Relaxed surfaces of Hf2InB2 (P-6m2)

Miller indices refer to the conventional cell with roughly a = 3.2 Å, c = 8.3 Å. A slab's termination, or an adsorbate's site, needn't be the most stable one. Unless it was free, the lattice is the bulk crystal's, which may come from another functional.

A (0001) slab (4 B, 4 Hf and 2 In atoms), relaxed in r2SCAN with the first 4 atoms held:
10
Lattice="3.1941 0 0 -1.597 2.7661 0 0 0 29.1708" pbc="T T F"
B 1.597 0.922 11.67
B 0 1.844 11.67
Hf 0 0 13.33
In 0 1.844 15.841
In 0 1.844 7.484
Hf 0 0 10.009
Hf 0 0 18.346
B 1.597 0.922 19.999
B 0 1.844 20.011
Hf 0 0 21.664

A (10-12) slab (12 B, 12 Hf and 6 In atoms), relaxed in r2SCAN with the first 10 atoms held:
30
Lattice="3.1941 0 0 0 10.0088 0 0 0 27.2943" pbc="T T F"
B 0 1.437 12.11
In 1.597 6.441 12.11
Hf 1.597 3.329 12.259
Hf 0 9.043 12.73
B 1.597 0.927 12.879
In 0 4.912 14.416
B 1.597 9.917 14.416
Hf 0 1.8 14.564
Hf 1.597 7.515 15.035
B 0 9.407 15.184
In 1.597 9.458 7.339
B 0 4.53 7.647
Hf 1.597 6.257 7.586
Hf 0 2.103 8.15
B 1.597 3.991 8.272
In 0 7.985 9.71
B 1.597 2.988 9.809
Hf 0 4.894 9.998
Hf 1.597 0.581 10.401
B 0 2.479 10.569
B 0 8.36 16.719
In 1.597 3.316 16.795
Hf 1.597 0.235 16.933
Hf 0 5.949 17.285
B 1.597 7.818 17.459
B 1.597 6.832 19.045
Hf 0 8.688 19.105
In 0 1.831 19.256
B 0 6.219 19.623
Hf 1.597 4.515 19.681

A (11-20) slab (14 B, 14 Hf and 7 In atoms), relaxed in r2SCAN:
35
Lattice="5.5323 0 0 0 8.3409 0 0 0 24.5822" pbc="T T F"
Hf 2.815 2.657 7.49
Hf 2.815 5.684 7.49
In 4.441 0 7.572
B 0.94 4.17 7.577
B 4.641 4.17 7.598
In 1.739 0 8.909
Hf 0.01 2.524 9.064
B 1.87 4.17 9.129
B 3.697 4.17 9.141
Hf 0.01 5.817 9.064
In 4.615 0 10.7
Hf 2.776 2.498 10.699
B 0.934 4.17 10.703
B 4.622 4.17 10.706
Hf 2.776 5.843 10.699
In 1.846 0 12.291
Hf 0.013 2.508 12.291
B 1.855 4.17 12.291
B 3.697 4.17 12.291
Hf 0.013 5.833 12.291
In 4.615 0 13.882
Hf 2.776 2.498 13.883
B 0.934 4.17 13.88
B 4.622 4.17 13.876
Hf 2.776 5.843 13.883
B 3.697 4.17 15.441
Hf 0.01 2.524 15.518
B 1.87 4.17 15.453
Hf 0.01 5.817 15.518
In 1.739 0 15.673
In 4.441 0 17.011
B 0.94 4.17 17.005
B 4.641 4.17 16.985
Hf 2.815 2.657 17.092
Hf 2.815 5.684 17.092

A (10-11) slab (12 B, 12 Hf and 6 In atoms), relaxed in r2SCAN with the first 12 atoms held:
30
Lattice="3.1941 0 0 1.597 8.7876 0 0 0 29.7932" pbc="T T F"
In 3.194 6.756 11.791
Hf 3.194 3.792 12.751
B 1.597 1.927 13.104
B 3.194 1.637 13.979
Hf 3.194 8.559 14.332
In 1.597 5.885 14.417
Hf 1.597 2.921 15.377
B 3.194 1.056 15.729
B 1.597 0.766 16.605
In 3.194 5.015 17.042
Hf 1.597 7.688 16.957
Hf 3.194 2.051 18.002
Hf 3.194 5.323 7.543
B 1.597 3.705 8.004
B 3.194 3.34 8.758
In 1.597 7.628 8.876
Hf 1.597 1.515 9.137
Hf 1.597 4.696 10.177
B 3.194 2.801 10.496
B 1.597 2.506 11.358
Hf 3.194 0.63 11.678
B 1.597 0.191 18.38
B 1.597 8.67 19.233
Hf 3.194 6.782 19.51
In 1.597 4.135 19.667
Hf 1.597 1.13 20.7
B 1.597 8.058 20.96
B 3.194 7.623 21.693
Hf 1.597 6.042 22.222
In 3.194 3.343 22.256

A (10-17) slab (20 B, 20 Hf and 10 In atoms), relaxed in r2SCAN with the first 23 atoms held:
50
Lattice="3.1941 0 0 1.597 21.0831 0 0 0 28.7442" pbc="T T F"
In 3.194 10.074 11.877
B 1.597 19.346 12.425
Hf 3.194 2.306 12.489
Hf 3.194 14.455 12.724
B 3.194 18.499 12.789
In 1.597 7.534 12.972
B 3.194 16.805 13.519
Hf 3.194 20.849 13.584
Hf 1.597 11.915 13.819
B 1.597 15.958 13.884
In 3.194 4.993 14.066
B 1.597 14.265 14.613
Hf 1.597 18.309 14.678
Hf 3.194 9.374 14.913
B 3.194 13.418 14.978
In 1.597 2.453 15.16
B 3.194 11.724 15.708
Hf 3.194 15.768 15.773
Hf 1.597 6.834 16.007
B 1.597 10.878 16.072
In 1.597 20.996 16.255
B 1.597 9.184 16.802
Hf 1.597 13.228 16.867
In 3.194 20.333 7.453
In 1.597 17.862 8.558
Hf 3.194 0.973 9.457
In 3.194 15.229 9.628
B 3.194 3.302 10.348
B 1.597 2.494 10.567
Hf 3.194 19.545 10.567
In 1.597 12.638 10.745
B 1.597 0.813 11.328
Hf 1.597 4.751 11.271
Hf 1.597 17.004 11.628
B 1.597 21.051 11.69
Hf 3.194 4.352 17.041
B 3.194 8.352 17.167
In 3.194 18.461 17.468
B 3.194 6.671 17.898
Hf 3.194 10.694 17.956
Hf 1.597 1.805 18.082
B 1.597 5.826 18.242
B 1.597 4.125 18.931
Hf 1.597 8.167 19.054
B 3.194 3.273 19.249
Hf 1.597 20.401 19.356
B 3.194 1.608 19.987
Hf 3.194 5.577 20.131
B 1.597 0.791 20.192
Hf 1.597 3.103 21.109

A (20-23) slab (18 B, 18 Hf and 9 In atoms), relaxed in r2SCAN with the first 19 atoms held:
45
Lattice="3.1941 0 0 1.597 18.6319 0 0 0 25.905" pbc="T T F"
B 1.597 1.681 10.889
Hf 1.597 18.416 10.975
Hf 3.194 12.688 11.215
B 1.597 10.791 11.301
In 3.194 5.825 11.921
B 3.194 10.381 12.127
Hf 1.597 8.484 12.213
B 1.597 0.859 12.54
Hf 3.194 2.756 12.453
In 1.597 14.525 13.159
B 3.194 0.449 13.365
Hf 3.194 17.184 13.452
Hf 1.597 11.456 13.692
B 3.194 9.559 13.778
In 1.597 4.593 14.397
B 1.597 9.149 14.604
Hf 3.194 7.252 14.69
Hf 1.597 1.524 14.93
B 1.597 18.259 15.016
Hf 3.194 4.993 7.528
B 1.597 3.321 7.741
In 1.597 16.899 8.058
B 3.194 2.848 8.428
Hf 1.597 0.98 8.552
Hf 1.597 13.758 8.681
B 3.194 12.038 8.934
In 1.597 7.088 9.181
B 1.597 11.583 9.62
Hf 3.194 9.705 9.79
Hf 1.597 4 10.029
B 3.194 2.078 10.082
In 3.194 15.741 10.572
In 3.194 13.312 15.621
B 3.194 17.822 15.809
Hf 1.597 15.94 15.88
Hf 3.194 10.198 16.21
B 1.597 8.317 16.29
In 3.194 3.418 16.998
B 3.194 7.776 16.951
Hf 1.597 6.108 17.207
Hf 3.194 0.273 17.319
B 3.194 17.058 17.486
In 1.597 12.18 18.068
B 1.597 16.544 18.158
Hf 3.194 14.872 18.437

A (20-25) slab (20 B, 20 Hf and 10 In atoms), relaxed in r2SCAN with the first 20 atoms held:
50
Lattice="3.1941 0 0 1.597 21.6696 0 0 0 25.2923" pbc="T T F"
B 3.194 10.809 10.694
Hf 1.597 12.675 11.044
Hf 3.194 8.354 11.055
In 1.597 15.785 11.227
B 1.597 10.22 11.404
B 3.194 20.761 11.759
Hf 3.194 0.957 12.108
Hf 3.194 18.306 12.119
In 3.194 4.067 12.291
B 1.597 20.172 12.469
B 1.597 9.043 12.824
Hf 1.597 6.589 13.184
Hf 3.194 10.909 13.173
In 3.194 14.019 13.356
B 3.194 8.455 13.533
B 1.597 18.995 13.888
Hf 1.597 16.541 14.249
Hf 3.194 20.861 14.238
In 1.597 2.302 14.421
B 3.194 18.407 14.598
B 1.597 2.643 7.673
Hf 3.194 4.369 7.78
Hf 1.597 0.218 7.933
In 3.194 7.557 7.881
B 3.194 2.064 8.273
B 1.597 12.579 8.682
Hf 3.194 14.309 8.861
Hf 1.597 10.103 8.955
In 3.194 17.499 9.003
B 3.194 11.963 9.236
B 3.194 0.897 9.664
Hf 1.597 20.102 9.948
Hf 1.597 2.762 10.044
In 1.597 5.857 10.065
B 1.597 0.298 10.349
B 3.194 7.255 14.941
Hf 3.194 4.803 15.243
Hf 1.597 9.118 15.323
B 1.597 6.644 15.616
In 1.597 12.277 15.663
B 3.194 17.261 16.083
Hf 1.597 19.107 16.293
Hf 3.194 14.894 16.444
B 1.597 16.6 16.601
In 3.194 0.571 16.685
B 1.597 5.49 17.052
Hf 3.194 7.309 17.361
Hf 1.597 3.146 17.478
B 3.194 4.837 17.588
In 3.194 10.303 17.8

A (10-13) slab (12 B, 12 Hf and 6 In atoms), relaxed in r2SCAN with the first 10 atoms held:
30
Lattice="3.1941 0 0 1.597 11.7658 0 0 0 25.7852" pbc="T T F"
B 3.194 10.17 11.422
Hf 3.194 7.693 11.559
Hf 3.194 0.231 11.939
B 1.597 9.52 12.076
In 3.194 3.312 12.402
B 1.597 8.219 13.383
Hf 1.597 5.742 13.52
Hf 3.194 10.046 13.9
B 3.194 7.569 14.036
In 1.597 1.361 14.363
B 1.597 2.313 7.674
Hf 3.194 11.635 7.716
Hf 3.194 4.027 7.948
B 3.194 1.682 8.215
In 3.194 7.191 8.363
B 3.194 0.395 9.499
Hf 1.597 9.679 9.546
Hf 1.597 2.214 10.05
B 3.194 11.497 10.127
In 1.597 5.275 10.379
B 3.194 6.242 15.328
Hf 3.194 3.774 15.406
Hf 1.597 8.06 15.89
B 1.597 5.572 15.95
In 1.597 11.177 16.476
B 1.597 4.293 17.29
Hf 1.597 1.915 17.483
B 3.194 3.586 17.748
Hf 3.194 6.078 17.741
In 3.194 9.032 18.446

A (10-16) slab (18 B, 18 Hf and 9 In atoms), relaxed in r2SCAN with the first 17 atoms held:
45
Lattice="3.1941 0 0 0 18.5749 0 0 0 27.2477" pbc="T T F"
B 0 0.225 11.64
Hf 0 14.759 11.814
Hf 0 2.618 12.295
In 1.597 7.865 12.468
B 0 17.152 12.468
B 1.597 16.328 12.883
Hf 1.597 12.288 13.056
Hf 1.597 0.146 13.537
In 0 5.393 13.711
B 1.597 14.681 13.711
B 0 13.857 14.125
Hf 0 9.816 14.298
Hf 0 16.25 14.779
In 1.597 2.922 14.953
B 0 12.209 14.953
B 1.597 11.385 15.367
Hf 1.597 7.345 15.54
In 1.597 17.933 7.392
Hf 1.597 3.596 8.177
In 0 15.43 8.661
B 1.597 5.929 8.913
B 0 5.158 9.223
Hf 0 1.168 9.309
Hf 0 7.454 9.719
In 1.597 12.903 9.932
B 0 3.537 10.033
B 1.597 2.71 10.42
Hf 1.597 17.234 10.586
Hf 1.597 5.092 11.135
In 0 10.312 11.129
B 1.597 1.046 11.226
Hf 1.597 13.761 16.015
B 1.597 9.741 16.202
In 0 0.498 16.315
B 0 8.92 16.6
Hf 0 4.897 16.701
Hf 0 11.307 17.273
B 0 7.265 17.415
In 1.597 16.489 17.461
B 1.597 6.432 17.793
Hf 1.597 2.503 18.107
Hf 1.597 8.788 18.517
B 1.597 4.814 18.636
B 0 4.007 18.874
Hf 0 6.383 19.65

A (10-17) slab (20 B, 20 Hf and 10 In atoms), relaxed in r2SCAN with the first 23 atoms held:
50
Lattice="3.1941 0 0 1.597 21.0831 0 0 0 28.3795" pbc="T T F"
Hf 1.597 11.915 11.877
B 1.597 15.958 11.942
In 3.194 4.993 12.125
B 1.597 14.265 12.672
Hf 1.597 18.309 12.737
Hf 3.194 9.374 12.972
B 3.194 13.418 13.037
In 1.597 2.453 13.219
B 3.194 11.724 13.766
Hf 3.194 15.768 13.831
Hf 1.597 6.834 14.066
B 1.597 10.878 14.131
In 1.597 20.996 14.313
B 1.597 9.184 14.861
Hf 1.597 13.228 14.926
Hf 3.194 4.293 15.16
B 3.194 8.337 15.225
In 3.194 18.455 15.408
B 3.194 6.643 15.955
Hf 3.194 10.687 16.02
Hf 1.597 1.753 16.255
B 1.597 5.797 16.32
In 1.597 15.915 16.502
Hf 3.194 0.988 7.641
B 3.194 3.277 8.528
Hf 3.194 19.583 8.615
B 1.597 2.484 8.788
Hf 1.597 4.764 9.391
B 1.597 0.807 9.488
Hf 1.597 16.994 9.69
B 1.597 21.043 9.827
B 1.597 19.326 10.496
Hf 3.194 2.28 10.673
Hf 3.194 14.445 10.784
In 1.597 7.564 10.919
B 3.194 18.485 10.854
B 3.194 16.79 11.569
Hf 3.194 20.8 11.705
B 1.597 4.091 17.044
Hf 1.597 8.145 17.107
B 3.194 3.235 17.379
Hf 1.597 20.349 17.427
In 3.194 13.379 17.618
B 3.194 1.537 18.19
Hf 3.194 5.57 18.212
B 1.597 0.703 18.347
In 1.597 10.804 18.719
Hf 1.597 3.062 19.236
In 3.194 8.206 19.816
In 1.597 5.581 20.961

A (10-16) slab (18 B, 18 Hf and 9 In atoms), relaxed in r2SCAN with the first 21 atoms held:
45
Lattice="3.1941 0 0 0 18.5749 0 0 0 28.4899" pbc="T T F"
Hf 0 14.759 11.814
Hf 0 2.618 12.295
In 1.597 7.865 12.468
B 0 17.152 12.468
B 1.597 16.328 12.883
Hf 1.597 12.288 13.056
Hf 1.597 0.146 13.537
In 0 5.393 13.711
B 1.597 14.681 13.711
B 0 13.857 14.125
Hf 0 9.816 14.298
Hf 0 16.25 14.779
In 1.597 2.922 14.953
B 0 12.209 14.953
B 1.597 11.385 15.367
Hf 1.597 7.345 15.54
Hf 1.597 13.778 16.021
In 0 0.45 16.195
B 1.597 9.737 16.195
B 0 8.914 16.609
Hf 0 4.873 16.782
In 1.597 17.848 7.448
In 0 15.45 8.693
Hf 0 1.109 9.347
In 1.597 12.886 9.91
B 0 3.488 10.1
B 1.597 2.693 10.363
Hf 1.597 17.242 10.602
Hf 1.597 4.988 10.938
B 1.597 1.058 11.224
In 0 10.383 11.19
B 0 0.236 11.634
Hf 0 11.298 17.274
B 0 7.27 17.445
In 1.597 16.557 17.555
B 1.597 6.449 17.842
Hf 1.597 2.42 17.939
Hf 1.597 8.839 18.505
B 1.597 4.788 18.658
B 0 3.954 19.033
Hf 0 0.015 19.342
Hf 0 6.316 19.752
B 0 2.333 19.863
B 1.597 1.528 20.109
Hf 1.597 3.897 20.89

A (10-14) slab (14 B, 14 Hf and 7 In atoms), relaxed in r2SCAN with the first 12 atoms held:
35
Lattice="3.1941 0 0 0 13.8562 0 0 0 26.8708" pbc="T T F"
B 1.597 12.685 11.6
Hf 1.597 1.301 11.815
Hf 1.597 8.741 12.495
In 1.597 4.285 12.71
B 1.597 11.213 12.71
B 0 10.476 13.265
Hf 0 12.948 13.48
Hf 0 6.532 14.16
In 0 2.076 14.375
B 0 9.004 14.375
B 1.597 8.268 14.931
Hf 1.597 10.739 15.146
Hf 0 1.548 7.589
B 0 3.981 7.909
B 1.597 3.274 8.349
Hf 1.597 5.631 8.398
Hf 1.597 13.216 9.132
In 1.597 8.736 9.233
B 1.597 1.81 9.423
B 0 1.067 9.96
Hf 0 3.531 10.235
Hf 0 10.957 10.807
In 0 6.533 10.976
B 0 13.417 11.043
Hf 1.597 4.316 15.755
B 1.597 6.771 16.022
In 1.597 13.724 16.177
B 0 6.017 16.543
Hf 0 8.469 16.819
Hf 0 2.194 17.551
B 0 4.57 17.693
In 0 11.37 17.788
B 1.597 3.808 18.053
Hf 1.597 6.281 18.388
In 1.597 9.117 19.494

A (10-15) slab (16 B, 16 Hf and 8 In atoms), relaxed in r2SCAN with the first 15 atoms held:
40
Lattice="3.1941 0 0 1.597 16.1511 0 0 0 26.4132" pbc="T T F"
B 3.194 14.357 11.302
In 3.194 5.887 11.54
Hf 1.597 0.642 11.771
Hf 3.194 10.342 11.786
B 3.194 12.778 12.254
B 1.597 11.988 12.73
In 1.597 3.518 12.969
Hf 1.597 7.973 13.214
Hf 1.597 14.424 13.199
B 1.597 10.409 13.683
B 3.194 9.62 14.159
In 3.194 1.149 14.397
Hf 3.194 5.604 14.643
Hf 3.194 12.056 14.628
B 3.194 8.04 15.111
Hf 3.194 1.317 7.593
B 3.194 3.701 8.165
B 1.597 2.953 8.528
In 3.194 10.924 8.481
Hf 1.597 5.285 8.834
Hf 3.194 15.121 8.909
B 1.597 1.384 9.443
B 3.194 0.591 9.901
In 1.597 8.281 9.986
Hf 3.194 3.013 10.432
Hf 1.597 12.725 10.356
B 1.597 15.143 10.825
B 1.597 7.248 15.58
Hf 1.597 3.245 15.991
In 3.194 14.949 15.955
Hf 1.597 9.666 16.053
B 1.597 5.656 16.519
B 3.194 4.855 16.961
In 1.597 12.526 17.273
Hf 3.194 7.26 17.496
Hf 3.194 0.966 17.571
B 3.194 3.306 17.929
B 1.597 2.528 18.234
In 3.195 10.186 18.671
Hf 1.597 4.947 18.818

A (10-15) slab (16 B, 16 Hf and 8 In atoms), relaxed in r2SCAN with the first 18 atoms held:
40
Lattice="3.1941 0 0 1.597 16.1511 0 0 0 27.6111" pbc="T T F"
In 3.194 5.887 11.54
Hf 1.597 0.642 11.771
Hf 3.194 10.342 11.786
B 3.194 12.778 12.254
B 1.597 11.988 12.73
In 1.597 3.518 12.969
Hf 1.597 7.973 13.214
Hf 1.597 14.424 13.199
B 1.597 10.409 13.683
B 3.194 9.62 14.159
In 3.194 1.149 14.397
Hf 3.194 5.604 14.643
Hf 3.194 12.056 14.628
B 3.194 8.04 15.111
B 1.597 7.251 15.587
In 3.194 14.932 15.826
Hf 1.597 3.236 16.071
Hf 1.597 9.687 16.056
Hf 3.194 1.332 7.6
B 3.194 3.722 8.176
B 1.597 2.969 8.536
Hf 1.597 5.307 8.848
Hf 3.194 15.136 8.911
B 1.597 1.398 9.448
B 3.194 0.601 9.9
In 1.597 8.28 9.999
Hf 1.597 12.726 10.341
Hf 3.194 3.019 10.438
B 1.597 15.143 10.822
B 3.194 14.362 11.3
B 1.597 5.658 16.536
B 3.194 4.856 16.983
In 1.597 12.501 17.297
Hf 3.194 7.28 17.492
Hf 3.194 0.928 17.565
B 3.194 3.283 18.016
B 1.597 2.476 18.284
In 3.194 10.103 18.738
Hf 1.597 4.932 18.848
In 1.597 7.665 20.211

A (11-22) slab (14 B, 14 Hf and 7 In atoms), relaxed in r2SCAN:
35
Lattice="5.5323 0 0 0 8.9316 0 0 0 25.1354" pbc="T T F"
Hf 5.494 2.455 7.586
In 4.712 8.332 8.002
B 1.848 3.786 8.161
B 3.676 3.807 8.17
Hf 5.519 5.326 8.558
Hf 2.769 1.753 9.027
In 1.822 7.736 9.451
B 0.908 3.325 9.628
B 4.61 3.314 9.631
Hf 2.754 4.872 10.121
Hf 0.015 1.208 10.499
In 4.605 7.218 10.999
B 1.846 2.753 11.088
B 3.682 2.761 11.092
Hf 0 4.315 11.692
Hf 2.764 0.624 11.97
B 0.923 2.181 12.568
B 4.605 2.181 12.568
In 1.85 6.647 12.568
Hf 2.764 3.739 13.165
Hf 0 0.047 13.444
B 1.846 1.609 14.048
B 3.682 1.602 14.044
In 4.605 6.076 14.137
Hf 0.015 3.155 14.637
Hf 2.754 8.422 15.015
B 0.908 1.037 15.507
B 4.61 1.048 15.505
In 1.822 5.558 15.685
Hf 2.769 2.61 16.108
Hf 5.519 7.968 16.577
B 1.848 0.577 16.975
B 3.676 0.556 16.966
In 4.712 4.962 17.134
Hf 5.494 1.907 17.549

A (11-21) slab (28 B, 28 Hf and 14 In atoms), relaxed in r2SCAN:
70
Lattice="5.5323 0 0 0 16.9849 0 0 0 25.9798" pbc="T T F"
In 1.654 16.907 7.646
Hf 0.064 2.602 8.002
Hf 2.727 11.107 8.033
B 1.894 4.067 8.376
B 3.727 4.077 8.364
B 0.906 12.537 8.371
B 4.612 12.52 8.364
Hf 2.751 14.084 8.509
Hf 0.071 5.584 8.551
In 1.814 8.189 8.954
In 4.497 16.661 8.952
Hf 2.797 2.189 9.525
Hf 0 10.666 9.566
B 0.948 3.791 9.898
B 4.653 3.791 9.886
B 1.838 12.297 9.901
B 3.671 12.303 9.897
Hf 2.793 5.421 10.123
Hf 5.518 13.926 10.102
In 4.579 7.896 10.465
In 1.85 16.353 10.665
Hf 0.029 1.851 11.112
Hf 2.766 10.365 11.113
B 1.872 3.492 11.432
B 3.716 3.496 11.432
B 0.907 12.004 11.435
B 4.606 11.996 11.432
Hf 0.025 5.129 11.745
Hf 2.762 13.623 11.759
In 1.845 7.606 12.139
In 4.612 16.072 12.227
Hf 2.791 1.558 12.68
Hf 5.522 10.048 12.669
B 0.946 3.195 12.99
B 4.634 3.195 12.99
B 1.829 11.687 12.99
B 3.684 11.687 12.99
Hf 2.791 4.832 13.3
Hf 5.522 13.327 13.311
In 4.612 7.303 13.753
In 1.845 15.769 13.841
Hf 0.025 1.261 14.235
Hf 2.762 9.752 14.221
B 1.872 2.898 14.547
B 3.716 2.894 14.548
B 0.907 11.371 14.545
B 4.606 11.379 14.547
Hf 0.029 4.539 14.868
Hf 2.766 13.01 14.867
In 1.85 7.022 15.314
In 4.579 15.479 15.515
Hf 2.793 0.969 15.856
Hf 5.518 9.449 15.878
B 0.948 2.599 16.082
B 4.653 2.599 16.094
B 1.838 11.078 16.078
B 3.671 11.072 16.083
Hf 0 12.709 16.414
Hf 2.797 4.201 16.455
In 4.497 6.714 17.028
In 1.814 15.186 17.026
Hf 0.071 0.806 17.429
Hf 2.751 9.291 17.471
B 1.894 2.323 17.604
B 3.727 2.313 17.616
B 0.906 10.838 17.609
B 4.612 10.855 17.616
Hf 2.727 12.268 17.946
Hf 0.064 3.788 17.978
In 1.654 6.468 18.334
